Relaxed structures from a DFT study of interstitial C at the asymmetric 48.9° grain boundary (1 -4 0)/(-10 -2 7) (Σ51) in bcc Mo

They can include metastable forms and reference structures, such as a clean host or a free molecule. Learned potentials proposed many of the starting structures, and made any amorphous part.

The boundary with its guest (C2Mo255), relaxed in r2SCAN:
257
Lattice="9.4523 0 -0.0064 0 12.991 -0.0011 -4.3444 -2.1825 33.0726" pbc="T T T"
Mo 0.784 4.012 0.191
Mo 3.935 4.013 0.18
Mo 7.087 4.015 0.189
Mo 2.364 12.035 0.57
Mo 5.515 12.033 0.582
Mo 8.666 12.035 0.574
Mo 0.786 7.071 0.945
Mo 3.94 7.07 0.958
Mo 7.091 7.067 0.974
Mo 2.361 2.102 1.326
Mo 5.512 2.101 1.34
Mo 8.659 2.1 1.344
Mo 0.789 10.124 1.713
Mo 3.94 10.127 1.713
Mo 7.088 10.122 1.736
Mo 2.361 5.162 2.077
Mo 5.514 5.156 2.11
Mo 8.661 5.153 2.12
Mo 0.782 0.187 2.487
Mo 3.94 0.186 2.484
Mo 7.088 0.19 2.489
Mo 2.376 8.217 2.868
Mo 5.521 8.205 2.894
Mo 8.665 8.212 2.866
Mo 0.774 3.248 3.248
Mo 3.936 3.254 3.229
Mo 7.083 3.254 3.244
Mo 2.369 11.274 3.63
Mo 8.658 11.276 3.623
Mo 5.515 11.271 3.655
Mo 0.778 6.312 3.988
Mo 3.952 6.3 4.017
Mo 7.085 6.297 4.062
Mo 2.346 1.34 4.364
Mo 5.512 1.337 4.378
Mo 8.654 1.329 4.402
Mo 0.8 9.372 4.734
Mo 3.947 9.365 4.748
Mo 7.077 9.359 4.79
Mo 2.359 4.4 5.059
Mo 5.508 4.417 5.181
Mo 8.639 4.411 5.191
Mo 7.082 12.442 5.547
Mo 0.793 12.465 5.532
Mo 3.95 12.424 5.552
Mo 2.401 7.435 5.884
Mo 8.625 7.462 5.923
Mo 5.544 7.409 6.003
Mo 3.949 2.457 6.214
Mo 7.059 2.481 6.231
Mo 0.671 2.482 6.317
Mo -0.759 10.545 6.583
Mo 5.426 10.505 6.721
Mo 2.365 10.58 6.708
Mo 0.822 5.615 6.963
Mo 3.95 5.588 7.11
Mo 7.148 5.506 7.281
Mo 2.448 0.604 7.387
Mo -0.745 0.54 7.522
Mo 5.465 0.65 7.52
Mo 0.823 8.499 7.646
Mo 3.914 8.557 7.742
Mo 2.363 3.584 7.835
Mo 6.981 8.637 7.885
Mo 5.337 3.588 8.144
C 0.85 10.638 8.086
Mo 6.839 11.716 8.438
Mo 7.768 2.673 8.754
Mo -0.674 7.026 9.003
Mo 0.197 4.564 9.249
Mo -0.723 10.097 9.277
Mo 1.425 12.251 9.349
Mo 0.885 1.964 9.361
Mo 2.511 6.915 9.454
Mo 2.106 9.652 9.645
Mo 3.61 1.619 9.748
Mo 4.092 11.993 9.71
Mo 5.207 6.602 9.935
Mo 3.131 4.376 9.992
Mo 4.765 9.283 10.061
Mo 6.217 1.195 10.378
Mo 5.736 3.935 10.578
Mo 7.225 8.777 10.908
Mo 6.761 11.513 10.882
Mo 7.699 6.075 11.033
Mo -0.638 0.78 11.124
Mo -1.147 3.454 11.174
Mo 0.437 8.424 11.416
Mo 0.939 5.811 11.55
Mo -0.036 11.155 11.468
Mo 1.499 3.098 11.728
Mo 2.054 0.448 11.767
Mo 2.596 10.782 11.921
Mo 3.099 8.061 11.991
Mo 3.594 5.465 12.2
Mo 4.133 2.703 12.326
Mo 4.631 0.078 12.363
Mo 5.145 10.371 12.571
Mo 5.663 7.69 12.676
Mo 6.203 5.03 12.89
Mo 6.731 2.308 12.986
Mo 7.262 -0.306 13.123
Mo -1.648 9.958 13.286
Mo -1.129 7.306 13.377
Mo -0.599 4.62 13.516
Mo -0.071 1.937 13.606
Mo 0.46 -0.702 13.748
Mo 0.993 9.578 13.858
Mo 1.491 6.931 13.976
Mo 2.021 4.254 14.11
Mo 2.552 1.572 14.228
Mo 3.072 11.901 14.348
Mo 3.589 9.224 14.47
Mo 4.106 6.563 14.616
Mo 4.635 3.873 14.749
Mo 5.159 1.194 14.875
Mo 5.685 11.522 14.987
Mo 6.206 8.844 15.129
Mo 6.742 6.172 15.261
Mo 7.271 3.482 15.396
Mo -1.652 0.812 15.521
Mo -1.126 11.131 15.647
Mo -0.601 8.457 15.784
Mo -0.073 5.785 15.903
Mo 0.45 3.104 16.038
Mo 0.978 0.432 16.157
Mo 1.495 10.754 16.285
Mo 2.02 8.08 16.411
Mo 2.543 5.403 16.535
Mo 3.065 2.726 16.659
Mo 3.591 0.052 16.785
Mo 4.108 10.373 16.913
Mo 4.636 7.702 17.032
Mo 5.159 5.021 17.167
Mo 5.686 2.348 17.286
Mo 6.212 -0.326 17.422
Mo 6.738 9.993 17.549
Mo -2.186 7.324 17.673
Mo -1.657 4.634 17.808
Mo -1.121 1.961 17.94
Mo -0.6 -0.716 18.082
Mo -0.074 9.611 18.195
Mo 0.45 6.932 18.321
Mo 0.979 4.242 18.453
Mo 1.496 1.582 18.599
Mo 2.013 -1.095 18.721
Mo 2.534 9.233 18.841
Mo 3.064 6.552 18.959
Mo 3.595 3.875 19.093
Mo 4.093 1.227 19.211
Mo 4.625 11.508 19.321
Mo 5.157 8.868 19.463
Mo 5.685 6.186 19.554
Mo 6.214 3.5 19.692
Mo 6.733 0.848 19.783
Mo -2.177 11.112 19.946
Mo -1.646 8.497 20.083
Mo -1.117 5.775 20.179
Mo -0.578 3.115 20.393
Mo -0.059 0.435 20.498
Mo 0.952 8.103 20.744
Mo 0.454 10.728 20.707
Mo 1.492 5.34 20.869
Mo 2.49 0.024 21.149
Mo 1.986 2.745 21.079
Mo 3.586 7.708 21.342
Mo 3.032 10.358 21.303
Mo 4.147 4.994 21.519
Mo 5.122 -0.349 21.601
Mo 4.649 2.382 21.654
Mo 6.232 7.352 21.895
Mo 5.724 10.025 21.945
Mo -2.613 4.731 22.037
Mo -1.675 -0.707 22.188
Mo -2.139 2.029 22.161
Mo -0.65 6.871 22.491
Mo -1.131 9.611 22.691
Mo 0.321 1.522 23.008
Mo -0.122 4.204 23.135
Mo 1.954 6.43 23.077
Mo 1.476 9.187 23.321
Mo 0.994 -1.187 23.36
Mo 2.98 1.153 23.424
Mo 2.575 3.891 23.615
Mo 3.66 -1.445 23.72
Mo 4.2 8.842 23.708
Mo 5.809 0.709 23.793
Mo 4.888 6.242 23.82
Mo 5.759 3.78 24.066
Mo -2.682 8.132 24.315
Mo -1.754 -0.91 24.631
Mo -0.251 7.217 24.925
C 4.258 0.171 24.979
Mo -1.895 2.169 25.185
Mo 2.722 7.222 25.234
Mo 1.172 2.249 25.327
Mo 4.263 2.306 25.423
Mo -0.38 10.156 25.55
Mo 5.831 10.266 25.548
Mo 2.638 10.202 25.682
Mo -2.062 5.299 25.789
Mo 1.136 5.217 25.959
Mo 4.263 5.191 26.106
Mo -0.341 0.301 26.349
Mo 2.721 0.225 26.361
Mo 5.845 0.26 26.487
Mo -1.974 8.325 26.839
Mo 4.415 8.323 26.753
Mo 1.137 8.349 26.855
Mo -3.54 3.344 27.146
Mo -0.459 3.396 27.067
Mo 2.684 3.371 27.186
Mo 4.293 -1.659 27.537
Mo -1.996 -1.637 27.522
Mo 1.135 -1.619 27.518
Mo -3.554 6.395 27.879
Mo -0.422 6.388 27.889
Mo 2.727 6.406 28.011
Mo -1.991 1.446 28.279
Mo 1.138 1.441 28.322
Mo 4.286 1.434 28.336
Mo -3.569 9.477 28.667
Mo -0.427 9.469 28.691
Mo 2.739 9.466 28.705
Mo -2 4.509 29.007
Mo 1.134 4.506 29.052
Mo 4.307 4.494 29.081
Mo -3.573 -0.47 29.446
Mo -0.429 -0.465 29.414
Mo 2.717 -0.469 29.439
Mo -1.998 7.551 29.826
Mo 1.149 7.552 29.84
Mo 4.311 7.558 29.822
Mo -3.579 2.594 30.203
Mo -0.436 2.601 30.175
Mo 2.71 2.589 30.201
Mo -2.003 10.616 30.581
Mo 1.146 10.62 30.586
Mo 4.304 10.618 30.582
Mo -3.576 5.652 30.949
Mo 2.724 5.644 30.992
Mo -0.428 5.65 30.96
Mo -2.003 0.684 31.333
Mo 1.145 0.679 31.357
Mo 4.297 0.681 31.356
Mo -3.574 8.706 31.726
Mo -0.427 8.705 31.729
Mo 2.725 8.704 31.744
Mo -2.006 3.739 32.095
Mo 1.145 3.736 32.112
Mo 4.3 3.735 32.125
Mo -3.58 -1.229 32.496
Mo -0.43 -1.227 32.488
Mo 2.722 -1.23 32.499
Mo -2.002 6.791 32.88
Mo 1.15 6.792 32.889
Mo 4.302 6.794 32.879
